Relaxed structures: Si0.875Ge0.125/Si0.15625Ge0.84375 on Si0.3125Ge0.6875(001)

Each layer is strained to the substrate's lattice, and an alloy is one quasirandom cell.

A superlattice of the two layers (Ge45Si51), relaxed in r2SCAN:
96
Lattice="7.8941 0 0 0 7.8941 0 0 0 32.9846" pbc="T T T"
Si 3.954 0.032 0.684
Si 7.888 0 0.698
Si 3.956 3.916 0.666
Si 7.886 3.947 0.692
Si 1.974 0.005 2.007
Si 5.92 0.001 2.023
Si 1.977 3.941 1.991
Si 5.918 3.945 2.017
Si 1.949 1.98 3.32
Si 5.944 1.974 3.344
Si 1.982 5.913 3.33
Si 5.912 5.919 3.353
Si 0.011 1.978 4.679
Ge 3.935 1.978 4.682
Si 0.007 5.915 4.665
Si 3.94 5.916 4.689
Si 0.006 3.952 6.013
Si 3.941 3.968 6.046
Si 0.031 7.889 5.991
Si 3.916 7.873 6.024
Ge 5.928 0.018 7.345
Si 5.928 3.931 7.345
Si 1.965 3.955 7.368
Si 1.965 7.886 7.368
Si 1.948 1.976 8.684
Si 5.945 2.001 8.706
Si 1.969 5.919 8.714
Ge 5.924 5.893 8.736
Si 0.006 1.98 10.049
Ge 3.94 1.982 10.053
Si 0.03 5.916 10.071
Si 3.916 5.915 10.076
Si 0.011 3.95 11.392
Si 3.935 3.97 11.43
Si 0.005 7.893 11.38
Si 3.941 7.873 11.408
Si 5.934 3.957 12.726
Si 1.965 7.889 12.729
Si 5.928 7.885 12.713
Si 1.959 3.953 12.751
Si 1.945 1.966 14.049
Si 5.948 1.968 14.03
Si 1.961 5.929 14.085
Si 5.932 5.927 14.067
Si 7.889 1.945 15.392
Ge 3.951 1.971 15.377
Si 3.955 5.924 15.388
Si 7.885 5.948 15.424
Si 7.886 0.013 16.762
Ge 7.885 3.933 16.756
Ge 3.955 3.971 16.781
Ge 3.955 7.871 16.785
Ge 1.94 0.004 18.164
Ge 5.954 0.03 18.193
Ge 1.965 3.944 18.184
Ge 5.928 3.918 18.215
Ge 1.989 1.969 19.611
Si 5.908 1.97 19.614
Ge 1.951 5.925 19.594
Ge 5.942 5.925 19.598
Si 3.973 1.969 20.968
Ge 7.868 1.974 21.021
Ge 3.947 5.925 20.986
Ge 0 5.921 21.055
Ge 3.952 0.031 22.379
Si 7.892 0.007 22.406
Ge 3.952 3.917 22.379
Si 7.892 3.94 22.407
Ge 1.95 0.009 23.789
Ge 5.946 0.004 23.793
Ge 1.946 3.938 23.794
Ge 5.95 3.943 23.799
Ge 1.959 1.97 25.229
Ge 5.935 1.969 25.228
Ge 1.964 5.924 25.223
Ge 5.932 5.924 25.223
Ge 3.947 1.973 26.63
Ge 3.952 5.92 26.638
Ge 0 1.946 26.675
Ge 7.89 5.947 26.682
Ge 3.951 0.005 28.06
Si 7.89 0.008 28.079
Ge 3.952 3.941 28.061
Ge 7.889 3.938 28.083
Ge 1.952 0.005 29.462
Ge 5.942 0.032 29.483
Ge 1.981 3.941 29.488
Ge 5.913 3.915 29.512
Ge 1.998 1.966 30.916
Si 5.899 1.966 30.912
Ge 1.973 5.926 30.892
Ge 5.921 5.928 30.888
Si 3.976 1.965 32.293
Ge 7.865 1.972 32.302
Ge 3.95 5.929 32.318
Ge 7.891 5.922 32.316
